Relaxed structures from a DFT study of Si at the Σ3 (112)[1-10] symmetric tilt grain boundary in fcc Ir

They can include metastable forms and reference structures, such as a clean host or a free molecule. Learned potentials proposed many of the starting structures, and made any amorphous part.

A bicrystal and its third vector (Ir127Si), relaxed in r2SCAN:
128
Lattice="5.4376 6.6597 -0.0042 -5.4376 6.6597 -0.0042 0 -0.0162 25.5362" pbc="T T T"
Ir -0.682 1.606 0.544
Ir -3.399 8.264 0.535
Ir -0.682 8.261 0.538
Ir 2.036 8.264 0.539
Ir -4.761 6.095 1.378
Ir -2.043 6.096 1.378
Ir 0.68 6.096 1.374
Ir 3.398 6.095 1.378
Ir -0.682 3.859 2.023
Ir 2.038 3.858 2.01
Ir -0.682 10.519 2.005
Ir 2.037 10.518 2.01
Ir 0.678 1.661 2.84
Ir -2.04 8.319 2.84
Ir 0.677 8.319 2.84
Ir 3.396 8.32 2.84
Ir -3.402 6.096 3.701
Ir -0.682 6.092 3.698
Ir 2.039 6.096 3.697
Ir 4.756 6.089 3.704
Ir -2.047 3.878 4.403
Ir 0.683 3.878 4.399
Ir -2.039 10.534 4.392
Ir 0.675 10.534 4.392
Ir -0.682 1.665 5.218
Ir -3.401 8.321 5.208
Ir -0.682 8.326 5.222
Ir 2.037 8.321 5.213
Ir -4.761 6.104 6.043
Ir -2.043 6.111 6.037
Ir 0.68 6.111 6.032
Ir 3.397 6.104 6.043
Ir -0.682 3.886 6.749
Ir 2.035 3.875 6.738
Ir 2.039 10.534 6.738
Ir -0.682 10.535 6.76
Ir 0.68 1.659 7.561
Ir -2.038 8.325 7.562
Ir 0.674 8.325 7.562
Ir 3.393 8.319 7.561
Ir -3.401 6.106 8.396
Ir -0.682 6.103 8.389
Ir 2.037 6.105 8.391
Ir 4.756 6.091 8.4
Ir -2.04 3.89 9.07
Ir 0.676 3.89 9.066
Ir -2.032 10.547 9.145
Ir 0.668 10.547 9.145
Ir -0.682 1.65 9.939
Ir -3.399 8.321 9.928
Ir -0.682 8.323 9.915
Ir 2.035 8.322 9.932
Ir -4.769 6.11 10.764
Ir -2.037 6.142 10.784
Ir 0.673 6.142 10.78
Ir 3.404 6.11 10.764
Ir -0.682 3.894 11.398
Ir 1.968 3.873 11.387
Si -0.683 10.531 11.416
Ir 2.106 10.533 11.387
Ir 0.671 1.712 12.235
Ir -2.042 8.445 12.209
Ir 0.678 8.445 12.209
Ir 3.403 8.371 12.235
Ir -2.052 5.04 13.312
Ir 0.688 5.04 13.308
Ir 3.424 4.99 13.261
Ir 0.649 11.65 13.257
Ir -3.392 7.195 14.116
Ir -0.682 7.207 14.106
Ir 2.028 7.196 14.121
Ir 4.756 7.164 14.121
Ir -2.038 2.771 14.771
Ir 0.675 2.771 14.767
Ir -2.043 9.413 14.788
Ir 0.679 9.413 14.789
Ir -3.399 4.964 15.6
Ir -0.682 4.969 15.6
Ir 2.035 4.964 15.596
Ir -0.682 11.612 15.579
Ir -4.758 7.186 16.438
Ir 3.394 7.186 16.442
Ir -2.042 7.193 16.452
Ir 0.678 7.193 16.452
Ir -0.682 2.747 17.147
Ir 2.036 2.746 17.149
Ir 2.038 9.406 17.149
Ir -0.682 9.408 17.15
Ir -2.046 4.96 17.966
Ir 0.682 4.96 17.962
Ir 3.399 4.959 17.972
Ir 0.675 11.619 17.968
Ir -3.402 7.175 18.784
Ir -0.682 7.175 18.79
Ir 2.038 7.175 18.788
Ir 4.756 7.177 18.78
Ir -2.04 2.749 19.506
Ir 0.676 2.749 19.501
Ir -2.042 9.409 19.502
Ir 0.679 9.409 19.502
Ir -3.399 4.965 20.321
Ir -0.682 4.965 20.314
Ir 2.036 4.965 20.317
Ir -0.682 11.626 20.318
Ir -4.759 7.176 21.136
Ir -2.041 7.176 21.142
Ir 0.678 7.176 21.142
Ir 3.396 7.176 21.141
Ir -0.682 2.736 21.842
Ir 2.037 2.735 21.837
Ir -0.682 9.394 21.837
Ir 2.038 9.395 21.837
Ir -2.042 4.96 22.698
Ir 0.679 4.96 22.694
Ir 3.397 4.963 22.696
Ir 0.678 11.623 22.692
Ir -3.401 7.16 23.523
Ir -0.682 7.158 23.525
Ir 2.038 7.16 23.527
Ir 4.756 7.16 23.525
Ir -2.041 2.735 24.166
Ir 0.678 2.735 24.162
Ir -2.041 9.397 24.161
Ir 0.678 9.397 24.161
Ir -3.4 4.904 24.999
Ir -0.681 4.905 24.999
Ir 2.037 4.904 24.995
Ir -0.681 11.563 24.994

A bicrystal and its third vector (Ir63Si), relaxed in r2SCAN:
64
Lattice="5.4376 0 -0.0001 2.7188 6.6597 -0.0066 -0.0005 -0.0252 25.5068" pbc="T T T"
Ir 2.04 1.609 0.545
Ir 4.759 1.607 0.542
Ir 3.4 6.1 1.376
Ir 6.119 6.1 1.376
Ir 2.041 3.863 2.02
Ir 4.759 3.863 2.017
Ir 0.681 1.664 2.844
Ir 3.4 1.663 2.844
Ir 4.759 6.098 3.699
Ir 7.478 6.095 3.697
Ir 3.405 3.88 4.403
Ir 6.114 3.88 4.403
Ir 2.041 1.667 5.221
Ir 4.76 1.665 5.217
Ir 3.398 6.111 6.037
Ir 6.121 6.111 6.037
Ir 2.041 3.879 6.748
Ir 4.759 3.888 6.748
Ir 3.402 1.669 7.562
Ir 6.117 1.669 7.562
Ir 4.759 6.097 8.4
Ir 7.478 6.097 8.389
Ir 3.379 3.891 9.125
Ir 6.14 3.892 9.124
Ir 2.04 1.662 9.919
Ir 4.76 1.661 9.934
Ir 3.388 6.119 10.762
Ir 6.13 6.121 10.762
Si 2.039 3.862 11.415
Ir 4.762 3.859 11.368
Ir 3.396 1.763 12.207
Ir 6.121 1.76 12.207
Ir 3.374 5.001 13.248
Ir 6.141 5.003 13.249
Ir 2.039 0.525 14.084
Ir 4.758 0.514 14.094
Ir 3.392 2.746 14.764
Ir 6.123 2.747 14.763
Ir 4.758 4.947 15.562
Ir 2.039 4.951 15.559
Ir 0.676 0.517 16.42
Ir 3.403 0.517 16.42
Ir 2.039 2.734 17.126
Ir 4.758 2.734 17.125
Ir 3.401 4.947 17.935
Ir 6.114 4.947 17.935
Ir 2.039 0.502 18.757
Ir 4.758 0.504 18.762
Ir 3.399 2.737 19.478
Ir 6.117 2.737 19.478
Ir 2.039 4.953 20.287
Ir 4.758 4.954 20.288
Ir 0.678 0.505 21.114
Ir 3.399 0.505 21.114
Ir 2.039 2.725 21.812
Ir 4.758 2.722 21.814
Ir 3.4 4.95 22.666
Ir 6.116 4.95 22.666
Ir 2.039 0.488 23.501
Ir 4.758 0.488 23.498
Ir 3.397 2.725 24.138
Ir 6.119 2.725 24.137
Ir 2.039 4.892 24.968
Ir 4.758 4.893 24.968
